Relaxed structures from a DFT study of W on Al's site in Al2O3 (R-3c)

They can include metastable forms and reference structures, such as a clean host or a free molecule. Learned potentials proposed many of the starting structures, and made any amorphous part.

A periodic cell (Al75O114W, charge +2, net moment 1 μB), relaxed in HSE06:
190
Lattice="4.7529 10.9763 -4.3267 7.1293 -9.6043 -4.3267 -11.8822 -1.372 -4.3267" pbc="T T T"
O -0.727 -1.487 -11.896
O 1.649 0.109 -11.895
O -0.926 1.368 -11.902
Al -0.003 -0.001 -11.06
Al 0.003 -2.74 -10.574
Al -2.381 1.368 -10.581
Al 2.368 1.356 -10.577
O -1.65 -5.376 -9.73
O -3.828 -4.116 -9.729
O 0.922 -4.114 -9.736
O -1.647 -2.858 -9.732
O 3.103 -2.852 -9.738
O -4.026 -1.262 -9.735
O 0.728 -1.258 -9.732
O 5.479 -1.255 -9.734
O -1.456 0.001 -9.74
O 3.296 0.006 -9.729
O -4.029 1.26 -9.74
O 0.726 1.266 -9.734
O 5.478 1.265 -9.731
O -1.654 2.856 -9.742
O 3.1 2.875 -9.736
O -3.836 4.114 -9.737
O 0.948 4.124 -9.719
O -1.653 5.369 -9.739
Al -4.756 -5.49 -8.914
Al 0.004 -5.488 -8.927
Al -2.375 -1.369 -8.917
Al 2.378 -1.369 -8.895
Al 7.115 -1.36 -8.879
Al -4.752 2.741 -8.894
Al -0.028 2.73 -8.894
Al 4.768 2.747 -8.897
Al -2.389 6.848 -8.895
Al -4.766 -8.245 -8.427
Al -2.374 -4.115 -8.421
Al 2.395 -4.114 -8.429
Al -4.758 0.01 -8.424
Al 0.002 0.003 -8.417
Al 4.749 0.006 -8.405
Al 9.504 0.005 -8.39
Al 2.352 3.983 -8.371
Al -2.384 4.115 -8.416
Al -4.749 8.233 -8.405
O -0.928 -9.594 -7.562
O -3.119 -8.362 -7.578
O -5.482 -6.759 -7.573
O -0.725 -6.737 -7.566
O -3.285 -5.495 -7.552
O 1.475 -5.491 -7.586
O -5.477 -4.237 -7.575
O -0.72 -4.215 -7.556
O 4.031 -4.229 -7.575
O -3.105 -2.635 -7.558
O 1.667 -2.635 -7.578
O 6.404 -2.63 -7.568
O -5.676 -1.361 -7.575
O -0.924 -1.369 -7.576
O 3.836 -1.369 -7.569
O 8.585 -1.374 -7.572
O -3.11 -0.103 -7.578
O 1.647 -0.12 -7.567
O 6.4 -0.108 -7.572
O -5.482 1.487 -7.574
O -0.736 1.481 -7.574
O 4.015 1.496 -7.573
O 8.772 1.484 -7.574
O -3.3 2.748 -7.576
O 1.434 2.701 -7.552
O 6.197 2.753 -7.575
O -5.479 4.005 -7.571
O -0.728 4 -7.576
O 4.008 4.029 -7.586
O 8.773 4 -7.576
O -7.859 5.599 -7.572
O -3.098 5.603 -7.574
O -5.672 6.86 -7.571
O -0.907 6.862 -7.578
O -3.097 8.124 -7.569
O 1.648 5.547 -7.53
Al -2.389 -6.915 -6.787
Al -4.778 -2.728 -6.769
Al 0.041 -2.716 -6.773
Al -7.146 -6.873 -6.735
Al 2.402 -6.874 -6.737
Al 4.756 -2.746 -6.732
Al 9.506 -2.744 -6.727
Al 2.376 1.346 -6.709
Al -7.128 1.372 -6.731
Al -2.38 1.391 -6.735
Al 7.125 1.376 -6.733
Al -4.749 5.489 -6.735
Al -0.048 5.471 -6.699
Al 4.788 5.461 -6.692
Al -2.391 9.614 -6.717
Al -4.794 -5.54 -6.29
Al 0.098 -5.482 -6.321
Al 4.757 -5.488 -6.253
Al -7.136 -1.36 -6.252
Al 2.398 -1.371 -6.252
Al -2.407 -1.311 -6.298
Al -4.753 2.747 -6.253
Al 2.371 -9.602 -6.245
Al 7.127 -1.371 -6.244
Al -9.506 2.74 -6.244
Al -0.006 2.732 -6.238
Al 4.749 2.729 -6.244
Al -2.386 6.872 -6.245
Al 7.138 6.863 -6.243
Al 2.374 6.847 -6.086
O 3.103 -8.123 -5.411
O 0.921 -6.851 -5.416
O 5.673 -6.864 -5.411
O -1.607 -5.566 -5.435
O 3.104 -5.603 -5.414
O 7.858 -5.601 -5.405
O -8.777 -4.004 -5.403
O -4.073 -4.021 -5.438
O 0.719 -3.987 -5.404
O 5.481 -4.007 -5.41
O -6.215 -2.745 -5.41
O -1.455 -2.668 -5.415
O 3.299 -2.747 -5.409
O -8.775 -1.483 -5.404
O -4.032 -1.499 -5.398
O 0.737 -1.476 -5.411
O 5.482 -1.486 -5.404
O -6.4 0.112 -5.406
O -1.652 0.117 -5.414
O 3.106 0.11 -5.404
O -8.584 1.374 -5.399
O -3.83 1.374 -5.412
O 0.921 1.369 -5.4
O 5.672 1.369 -5.412
O -6.401 2.632 -5.41
O -1.65 2.634 -5.41
O 3.101 2.631 -5.409
O -4.022 4.23 -5.413
O 0.724 4.228 -5.407
O 5.476 4.221 -5.409
O -1.459 5.494 -5.408
O 3.304 5.475 -5.395
O 5.48 6.744 -5.409
O 0.716 6.75 -5.4
O 3.108 8.346 -5.405
O 0.926 9.598 -5.416
Al 4.751 -8.232 -4.567
W -2.348 -4.136 -4.556
Al 2.397 -4.125 -4.567
Al -9.506 -0.004 -4.57
Al -4.753 0.019 -4.569
Al -0.005 0.018 -4.568
Al 4.754 -0.002 -4.567
Al -2.378 4.115 -4.567
Al 4.77 8.236 -4.555
Al 2.37 4.096 -4.55
Al 2.379 -6.86 -4.089
Al -4.851 -2.691 -4.086
Al 0.103 -2.68 -4.077
Al 4.751 -2.745 -4.089
Al -7.127 1.37 -4.089
Al -2.375 1.373 -4.09
Al 2.377 1.366 -4.075
Al -0.005 5.484 -4.063
Al 4.758 5.484 -4.06
O 1.645 -5.372 -3.25
O -0.875 -4.068 -3.215
O 3.835 -4.122 -3.247
O -3.129 -2.87 -3.237
O 1.683 -2.849 -3.237
O -0.733 -1.269 -3.25
O 4.034 -1.259 -3.24
O -5.496 -1.241 -3.235
O -3.298 -0.008 -3.248
O 1.454 -0.008 -3.242
O -5.478 1.264 -3.247
O -0.728 1.254 -3.246
O 4.024 1.261 -3.241
O -3.096 2.852 -3.249
O 1.649 2.853 -3.241
O -0.92 4.112 -3.244
O 3.829 4.114 -3.238
O 1.65 5.377 -3.245
Al 2.395 -1.363 -2.389
Al -2.363 -1.331 -2.368
Al -0.002 2.74 -2.407
Al 0.014 0.003 -1.918
O 0.924 -1.374 -1.081
O -1.643 -0.114 -1.079
O 0.729 1.483 -1.084

A periodic cell (Al75O114W, charge +1, net moment 2 μB), relaxed in HSE06:
190
Lattice="4.7529 10.9763 -4.3267 7.1293 -9.6043 -4.3267 -11.8822 -1.372 -4.3267" pbc="T T T"
O -0.724 -1.485 -11.902
O 1.65 0.111 -11.899
O -0.916 1.373 -11.898
Al 0.001 -0.002 -11.061
Al 0.003 -2.744 -10.577
Al -2.362 1.377 -10.58
Al 2.37 1.364 -10.585
O 5.485 1.253 -9.753
O -1.65 -5.379 -9.737
O -3.832 -4.119 -9.733
O 0.921 -4.115 -9.737
O -1.646 -2.86 -9.737
O 3.104 -2.854 -9.735
O -4.008 -1.273 -9.738
O 0.725 -1.26 -9.739
O 5.486 -1.26 -9.736
O -1.456 -0.001 -9.737
O 3.3 -0.004 -9.739
O -4.036 1.247 -9.747
O 0.729 1.259 -9.734
O -1.649 2.855 -9.731
O 3.103 2.856 -9.745
O -3.82 4.119 -9.73
O 0.92 4.111 -9.735
O -1.645 5.377 -9.73
Al 4.766 2.748 -9.018
Al -4.754 -5.49 -8.889
Al 0 -5.486 -8.9
Al -2.363 -1.382 -8.894
Al 2.37 -1.375 -8.898
Al 7.137 -1.372 -8.894
Al -0.004 2.737 -8.892
Al -4.695 2.751 -8.86
Al -2.375 6.86 -8.89
Al -4.751 -8.231 -8.409
Al -2.378 -4.118 -8.412
Al 2.376 -4.114 -8.413
Al -4.73 -0.028 -8.387
Al -0.009 -0.002 -8.421
Al 4.757 -0.031 -8.442
Al 9.518 -0.01 -8.425
Al -2.362 4.128 -8.409
Al 2.346 4.127 -8.436
Al -4.751 8.231 -8.411
O -0.92 -9.604 -7.574
O -3.102 -8.345 -7.573
O -5.479 -6.75 -7.566
O -0.727 -6.749 -7.575
O -3.299 -5.488 -7.571
O 1.454 -5.486 -7.578
O -5.482 -4.233 -7.567
O -0.728 -4.227 -7.575
O 4.022 -4.226 -7.568
O -3.105 -2.634 -7.573
O 1.648 -2.633 -7.572
O 6.396 -2.627 -7.567
O -5.676 -1.385 -7.557
O -0.922 -1.373 -7.576
O 3.83 -1.369 -7.571
O 8.582 -1.37 -7.573
O -3.096 -0.114 -7.57
O 1.634 -0.123 -7.576
O 6.397 -0.106 -7.569
O -5.482 1.475 -7.589
O -0.728 1.485 -7.573
O 3.98 1.468 -7.613
O 8.809 1.477 -7.581
O -3.289 2.744 -7.57
O 1.458 2.747 -7.568
O 6.276 2.709 -7.639
O -5.472 4.006 -7.56
O -0.724 4.006 -7.567
O 4.03 4.049 -7.617
O 8.786 4.003 -7.571
O -7.861 5.607 -7.57
O -3.101 5.601 -7.569
O 1.648 5.602 -7.571
O -5.673 6.859 -7.572
O -0.921 6.861 -7.568
O -3.104 8.119 -7.572
Al 2.38 -6.857 -6.75
Al -7.123 -6.862 -6.726
Al -2.378 -6.858 -6.746
Al -4.751 -2.753 -6.724
Al -0.003 -2.742 -6.737
Al 4.747 -2.746 -6.726
Al 9.503 -2.739 -6.724
Al 2.301 1.343 -6.719
Al 7.208 1.33 -6.746
Al -7.132 1.37 -6.727
Al -2.372 1.369 -6.724
Al -4.748 5.493 -6.725
Al -0.003 5.493 -6.725
Al 4.753 5.578 -6.739
Al -2.376 9.601 -6.749
Al 2.391 -9.606 -6.263
Al -0.004 -5.475 -6.264
Al 4.753 -5.486 -6.25
Al 2.372 -1.381 -6.251
Al 2.364 6.867 -6.251
Al -4.754 -5.49 -6.249
Al -7.126 -1.375 -6.231
Al -2.379 -1.375 -6.25
Al 7.124 -1.387 -6.243
Al -9.514 2.741 -6.234
Al -4.754 2.749 -6.236
W 4.769 2.734 -6.248
Al -0.014 2.755 -6.242
Al -2.377 6.86 -6.249
Al 7.144 6.863 -6.245
O 3.115 -8.116 -5.422
O 0.929 -6.851 -5.428
O 5.673 -6.858 -5.407
O -1.653 -5.598 -5.414
O 3.103 -5.594 -5.409
O 7.853 -5.597 -5.398
O -8.776 -4.004 -5.406
O -4.026 -4.007 -5.408
O 0.726 -4.004 -5.41
O 5.478 -4.009 -5.403
O -6.209 -2.748 -5.402
O -1.456 -2.742 -5.414
O 3.295 -2.744 -5.406
O -8.777 -1.484 -5.408
O -4.025 -1.487 -5.409
O 0.725 -1.483 -5.41
O 5.476 -1.498 -5.4
O -6.401 0.113 -5.411
O -1.658 0.11 -5.409
O 3.094 0.118 -5.412
O 5.697 1.265 -5.371
O -8.584 1.37 -5.41
O -3.836 1.372 -5.412
O 0.887 1.36 -5.408
O -6.404 2.631 -5.414
O -1.656 2.634 -5.407
O -4.024 4.23 -5.405
O 0.712 4.238 -5.4
O 5.532 4.306 -5.365
O -1.461 5.493 -5.404
O 3.307 5.486 -5.419
O 0.726 6.75 -5.405
O 5.483 6.769 -5.413
O 3.106 8.342 -5.411
O 0.923 9.606 -5.409
O 2.979 2.633 -5.35
Al 4.764 -8.236 -4.575
Al -2.379 -4.109 -4.574
Al 2.371 -4.109 -4.568
Al -9.509 -0.001 -4.57
Al -4.751 -0.003 -4.572
Al -0.018 -0.006 -4.565
Al -2.38 4.119 -4.564
Al 4.756 8.246 -4.566
Al 4.72 -0.061 -4.523
Al 2.339 4.153 -4.533
Al 2.41 -6.84 -4.114
Al 4.755 -2.766 -4.082
Al -4.754 -2.745 -4.085
Al 0.002 -2.732 -4.099
Al -7.13 1.372 -4.091
Al -2.378 1.374 -4.085
Al 2.344 1.372 -4.055
Al -0.018 5.494 -4.081
Al 4.755 5.515 -4.059
O -0.929 -4.094 -3.255
O -5.479 -1.26 -3.25
O 4.019 1.257 -3.251
O 3.832 4.117 -3.255
O 1.646 -5.385 -3.242
O 3.829 -4.124 -3.241
O -3.107 -2.855 -3.245
O 1.647 -2.86 -3.246
O -0.729 -1.26 -3.249
O 4.02 -1.275 -3.238
O -3.298 0 -3.249
O 1.449 -0.006 -3.24
O -5.481 1.261 -3.249
O -0.733 1.261 -3.242
O -3.104 2.859 -3.248
O 1.631 2.863 -3.219
O -0.927 4.12 -3.24
O 1.641 5.385 -3.242
Al -2.374 -1.372 -2.41
Al 2.37 -1.377 -2.396
Al -0.013 2.746 -2.394
Al 0 0.003 -1.923
O 0.923 -1.368 -1.082
O -1.645 -0.116 -1.087
O 0.725 1.483 -1.078

A periodic cell (Al75O114W, net moment 3 μB), relaxed in HSE06:
190
Lattice="4.7529 10.9763 -4.3267 7.1293 -9.6043 -4.3267 -11.8822 -1.372 -4.3267" pbc="T T T"
O -0.732 -1.485 -11.893
O 1.647 0.114 -11.903
O -0.921 1.374 -11.9
Al -0.002 -0.001 -11.061
Al 0.004 -2.744 -10.573
Al -2.377 1.373 -10.576
Al 2.376 1.372 -10.588
O -1.647 -5.37 -9.73
O -3.83 -4.11 -9.728
O 0.921 -4.117 -9.731
O -1.646 -2.853 -9.734
O 3.102 -2.857 -9.739
O -4.02 -1.259 -9.74
O 0.727 -1.26 -9.739
O 5.481 -1.26 -9.739
O -1.456 -0.001 -9.739
O 3.297 0 -9.743
O -4.022 1.261 -9.733
O 0.727 1.26 -9.743
O 5.48 1.261 -9.739
O -1.65 2.858 -9.739
O 3.103 2.856 -9.743
O -3.83 4.113 -9.732
O 0.921 4.116 -9.739
O -1.65 5.377 -9.731
Al -4.759 -5.478 -8.883
Al 0.001 -5.487 -8.889
Al -2.375 -1.372 -8.895
Al 2.378 -1.373 -8.907
Al 7.128 -1.371 -8.895
Al -4.748 2.743 -8.889
Al -0.002 2.743 -8.907
Al 4.752 2.746 -8.907
Al -2.377 6.858 -8.889
Al -4.752 -8.224 -8.405
Al -2.375 -4.118 -8.411
Al 2.373 -4.117 -8.413
Al -4.746 0.001 -8.409
Al -0.006 0.001 -8.42
Al 4.755 -0.005 -8.42
Al 9.506 0.003 -8.411
Al -2.376 4.119 -8.413
Al 2.379 4.121 -8.42
Al -4.761 8.23 -8.405
O -0.923 -9.607 -7.576
O -3.102 -8.344 -7.576
O -0.727 -6.75 -7.574
O -5.486 -6.748 -7.561
O -3.297 -5.484 -7.566
O 1.455 -5.488 -7.57
O -5.483 -4.233 -7.567
O -0.727 -4.23 -7.571
O 4.017 -4.224 -7.569
O -3.094 -2.636 -7.569
O 1.643 -2.636 -7.574
O 6.401 -2.629 -7.573
O -5.627 -1.401 -7.577
O -0.92 -1.37 -7.573
O 3.834 -1.388 -7.593
O 8.582 -1.361 -7.57
O -3.101 -0.113 -7.573
O 1.65 -0.118 -7.592
O 6.399 -0.111 -7.573
O -5.459 1.494 -7.565
O -0.743 1.49 -7.593
O 4.029 1.488 -7.592
O 8.779 1.486 -7.571
O -3.291 2.749 -7.569
O 1.449 2.746 -7.592
O 6.213 2.741 -7.575
O -5.477 4.006 -7.569
O -0.728 4.011 -7.575
O 4.037 4.015 -7.593
O 8.777 4.005 -7.57
O -7.852 5.601 -7.567
O -3.104 5.6 -7.57
O 1.649 5.598 -7.573
O -5.672 6.856 -7.561
O -0.924 6.86 -7.571
O -3.107 8.12 -7.574
Al 2.376 1.372 -6.794
Al -7.131 -6.862 -6.727
Al -2.377 -6.859 -6.734
Al 2.375 -6.859 -6.727
Al -4.738 -2.758 -6.728
Al -0.007 -2.747 -6.729
Al 4.755 -2.744 -6.732
Al 9.51 -2.724 -6.728
Al -7.1 1.4 -6.707
Al -2.379 1.37 -6.732
Al 7.134 1.368 -6.729
Al -4.752 5.488 -6.727
Al 0 5.495 -6.729
Al 4.751 5.491 -6.733
Al -2.376 9.604 -6.734
Al -2.382 -1.377 -6.252
Al 2.374 -1.401 -6.273
Al 7.136 -1.374 -6.252
Al -0.024 2.76 -6.273
Al 4.778 2.757 -6.273
Al 2.374 6.867 -6.253
Al 2.374 -9.6 -6.247
Al -4.756 -5.492 -6.246
Al 0 -5.489 -6.249
Al 4.741 -5.479 -6.247
Al -7.1 -1.37 -6.231
Al -4.74 2.749 -6.247
Al -9.523 2.769 -6.231
Al 7.127 6.846 -6.247
Al -2.377 6.86 -6.249
O 3.176 0.055 -5.489
O 0.835 1.338 -5.489
O 3.117 2.723 -5.489
O 3.105 -8.12 -5.404
O 0.923 -6.86 -5.412
O 5.664 -6.856 -5.405
O -1.65 -5.599 -5.412
O 3.1 -5.6 -5.405
O 7.843 -5.583 -5.375
O -8.778 -4.015 -5.405
O -4.026 -4.009 -5.407
O 0.726 -4.008 -5.406
O 5.476 -4.004 -5.404
O 3.296 -2.753 -5.41
O -6.204 -2.749 -5.403
O -1.458 -2.749 -5.413
O -8.777 -1.488 -5.417
O -4.022 -1.489 -5.401
O 0.726 -1.491 -5.411
O 5.495 -1.498 -5.411
O -6.381 0.115 -5.375
O -1.669 0.106 -5.411
O -8.582 1.376 -5.417
O -3.83 1.375 -5.404
O 5.68 1.374 -5.411
O -6.394 2.638 -5.405
O -1.657 2.638 -5.41
O -4.024 4.231 -5.405
O 0.722 4.233 -5.412
O 5.489 4.232 -5.41
O -1.458 5.491 -5.407
O 3.302 5.508 -5.411
O 5.482 6.745 -5.404
O 0.724 6.753 -5.414
O 3.097 8.343 -5.402
O 0.917 9.606 -5.408
Al 4.751 -8.231 -4.562
Al -2.378 -4.117 -4.568
Al 2.372 -4.12 -4.562
Al -9.506 0 -4.582
Al -4.742 -0.001 -4.556
Al -0.046 -0.033 -4.562
Al 4.804 -0.023 -4.562
Al -2.379 4.121 -4.563
Al 2.37 4.172 -4.562
Al 4.746 8.223 -4.556
Al 2.378 -6.862 -4.086
Al -0.003 -2.751 -4.082
Al 4.749 -2.751 -4.086
Al -4.756 -2.745 -4.085
Al -7.123 1.367 -4.078
Al -2.382 1.378 -4.086
W 2.376 1.372 -4.09
Al -0.005 5.494 -4.082
Al 4.76 5.489 -4.086
O -0.777 -1.287 -3.25
O 1.649 5.432 -3.251
O 1.649 -5.385 -3.243
O -0.925 -4.118 -3.246
O 3.831 -4.12 -3.242
O -3.113 -2.863 -3.243
O 1.646 -2.879 -3.238
O -5.478 -1.263 -3.239
O 4.029 -1.261 -3.248
O 1.358 -0.148 -3.191
O -3.302 0.005 -3.24
O -5.478 1.264 -3.234
O -0.731 1.257 -3.248
O 4.201 1.251 -3.191
O -3.108 2.858 -3.242
O 1.569 3.013 -3.191
O -0.941 4.13 -3.238
O 3.83 4.12 -3.248
Al -2.396 -1.378 -2.401
Al 2.385 -1.412 -2.38
Al -0.04 2.756 -2.38
Al -0.013 -0.027 -1.904
O -1.656 -0.113 -1.076
O 0.723 1.484 -1.09
O 0.913 -1.393 -1.048

A periodic cell (Al75O114W, charge +2, net moment 1 μB), relaxed in DD-r2SCAN (32.2% exact exchange):
190
Lattice="4.7188 10.8976 -4.2966 7.0782 -9.5354 -4.2966 -11.797 -1.3622 -4.2966" pbc="T T T"
O -0.723 -1.475 -11.813
O 1.636 0.107 -11.812
O -0.92 1.358 -11.819
Al -0.004 0 -10.982
Al 0.003 -2.721 -10.501
Al 2.351 1.346 -10.504
Al -2.364 1.359 -10.508
O -1.638 -5.338 -9.662
O -3.802 -4.087 -9.661
O 0.914 -4.084 -9.668
O -1.636 -2.837 -9.664
O 3.08 -2.831 -9.67
O -3.997 -1.253 -9.667
O 0.722 -1.249 -9.664
O 5.44 -1.247 -9.667
O -1.447 0.002 -9.672
O 3.271 0.005 -9.662
O -4.001 1.252 -9.672
O 0.72 1.257 -9.666
O 5.439 1.256 -9.664
O -1.643 2.835 -9.674
O 3.078 2.851 -9.668
O -3.81 4.085 -9.67
O 0.939 4.096 -9.651
O -1.642 5.332 -9.671
Al -4.723 -5.45 -8.851
Al 0.003 -5.449 -8.864
Al -2.359 -1.359 -8.854
Al 2.36 -1.36 -8.833
Al 7.063 -1.351 -8.817
Al -4.719 2.722 -8.831
Al -0.029 2.711 -8.831
Al 4.734 2.726 -8.835
Al -2.373 6.799 -8.832
Al -4.732 -8.186 -8.369
Al -2.358 -4.085 -8.364
Al 2.377 -4.084 -8.371
Al -4.725 0.01 -8.366
Al 0.001 0.004 -8.36
Al -2.367 4.086 -8.358
Al 4.715 0.005 -8.348
Al 9.436 0.005 -8.333
Al 2.336 3.952 -8.313
Al -4.716 8.174 -8.347
O -0.921 -9.526 -7.51
O -3.098 -8.301 -7.525
O -5.444 -6.711 -7.52
O -0.721 -6.69 -7.514
O -3.261 -5.454 -7.498
O 1.464 -5.451 -7.533
O -5.44 -4.206 -7.522
O -0.717 -4.185 -7.502
O 4.001 -4.198 -7.522
O -3.084 -2.618 -7.504
O 1.653 -2.617 -7.525
O 6.357 -2.612 -7.515
O -5.635 -1.351 -7.522
O -0.918 -1.358 -7.524
O 3.809 -1.359 -7.516
O 8.523 -1.364 -7.52
O -3.088 -0.101 -7.525
O 1.635 -0.119 -7.514
O 6.353 -0.107 -7.519
O -5.444 1.476 -7.522
O -0.732 1.47 -7.522
O 3.986 1.485 -7.52
O 8.708 1.473 -7.521
O -3.277 2.729 -7.523
O 1.424 2.681 -7.5
O 6.153 2.733 -7.522
O -5.441 3.978 -7.518
O -0.724 3.972 -7.524
O 3.979 4 -7.533
O 8.709 3.972 -7.524
O 1.636 5.506 -7.48
O -7.804 5.559 -7.52
O -3.077 5.563 -7.521
O -5.632 6.811 -7.518
O -0.901 6.813 -7.525
O -3.076 8.066 -7.517
Al -2.372 -6.865 -6.738
Al -7.096 -6.823 -6.687
Al 2.385 -6.825 -6.689
Al -4.745 -2.708 -6.721
Al 0.039 -2.696 -6.724
Al 4.721 -2.726 -6.684
Al 9.437 -2.724 -6.68
Al 2.358 1.336 -6.662
Al -7.077 1.362 -6.683
Al -2.364 1.382 -6.688
Al 7.074 1.366 -6.686
Al -4.716 5.45 -6.687
Al -0.047 5.432 -6.652
Al -2.375 9.544 -6.669
Al 4.753 5.423 -6.646
Al 0.097 -5.445 -6.277
Al -2.39 -1.299 -6.255
Al 2.353 -9.534 -6.202
Al -4.761 -5.499 -6.247
Al 4.722 -5.449 -6.21
Al -7.086 -1.35 -6.209
Al 2.38 -1.361 -6.209
Al 7.075 -1.361 -6.202
Al -9.438 2.72 -6.201
Al -4.719 2.727 -6.21
Al -0.006 2.713 -6.196
Al 4.714 2.71 -6.201
Al -2.37 6.822 -6.202
Al 7.086 6.815 -6.201
Al 2.357 6.8 -6.047
O 3.081 -8.066 -5.373
O 0.913 -6.803 -5.378
O 5.631 -6.814 -5.373
O 3.081 -5.563 -5.377
O 7.802 -5.559 -5.367
O -1.593 -5.536 -5.394
O -8.714 -3.976 -5.366
O -4.049 -3.991 -5.399
O 0.712 -3.96 -5.365
O 5.441 -3.979 -5.373
O -6.172 -2.724 -5.372
O 3.274 -2.728 -5.371
O -1.442 -2.644 -5.378
O -8.713 -1.472 -5.366
O -4.002 -1.488 -5.36
O 0.732 -1.464 -5.373
O 5.442 -1.474 -5.366
O -6.354 0.111 -5.368
O -1.64 0.117 -5.376
O 3.084 0.109 -5.366
O -8.524 1.364 -5.362
O -3.804 1.364 -5.375
O 0.914 1.36 -5.362
O 5.63 1.359 -5.374
O -6.355 2.613 -5.372
O -1.638 2.617 -5.372
O 3.079 2.613 -5.371
O -3.994 4.199 -5.375
O 0.719 4.197 -5.37
O 5.436 4.19 -5.371
O 3.279 5.437 -5.358
O -1.45 5.454 -5.37
O 0.711 6.702 -5.363
O 5.44 6.697 -5.371
O 3.085 8.286 -5.366
O 0.917 9.529 -5.379
Al 4.716 -8.173 -4.535
W -2.33 -4.108 -4.531
Al 2.379 -4.096 -4.534
Al -9.438 -0.004 -4.537
Al -4.719 0.019 -4.536
Al -0.005 0.018 -4.535
Al 4.719 -0.002 -4.534
Al -2.361 4.085 -4.535
Al 2.353 4.067 -4.518
Al 4.735 8.177 -4.522
Al 2.361 -6.811 -4.061
Al -4.817 -2.672 -4.057
Al 4.716 -2.725 -4.062
Al -7.076 1.36 -4.061
Al -2.358 1.363 -4.062
Al 0.103 -2.659 -4.048
Al 2.36 1.357 -4.047
Al -0.006 5.444 -4.036
Al 4.723 5.445 -4.034
O 1.632 -5.334 -3.227
O 3.808 -4.092 -3.225
O -0.869 -4.037 -3.193
O -3.107 -2.851 -3.215
O 1.671 -2.828 -3.214
O -0.728 -1.26 -3.227
O 4.004 -1.25 -3.218
O -5.458 -1.233 -3.212
O -3.274 -0.008 -3.226
O 1.444 -0.008 -3.219
O -0.724 1.246 -3.223
O -5.439 1.255 -3.224
O 3.994 1.253 -3.219
O -3.075 2.831 -3.226
O 1.636 2.832 -3.219
O -0.913 4.083 -3.221
O 3.802 4.085 -3.216
O 1.637 5.339 -3.222
Al 2.377 -1.352 -2.371
Al -2.347 -1.322 -2.352
Al -0.002 2.721 -2.389
Al 0.013 0.004 -1.905
O 0.916 -1.364 -1.074
O -1.632 -0.113 -1.072
O 0.724 1.472 -1.076
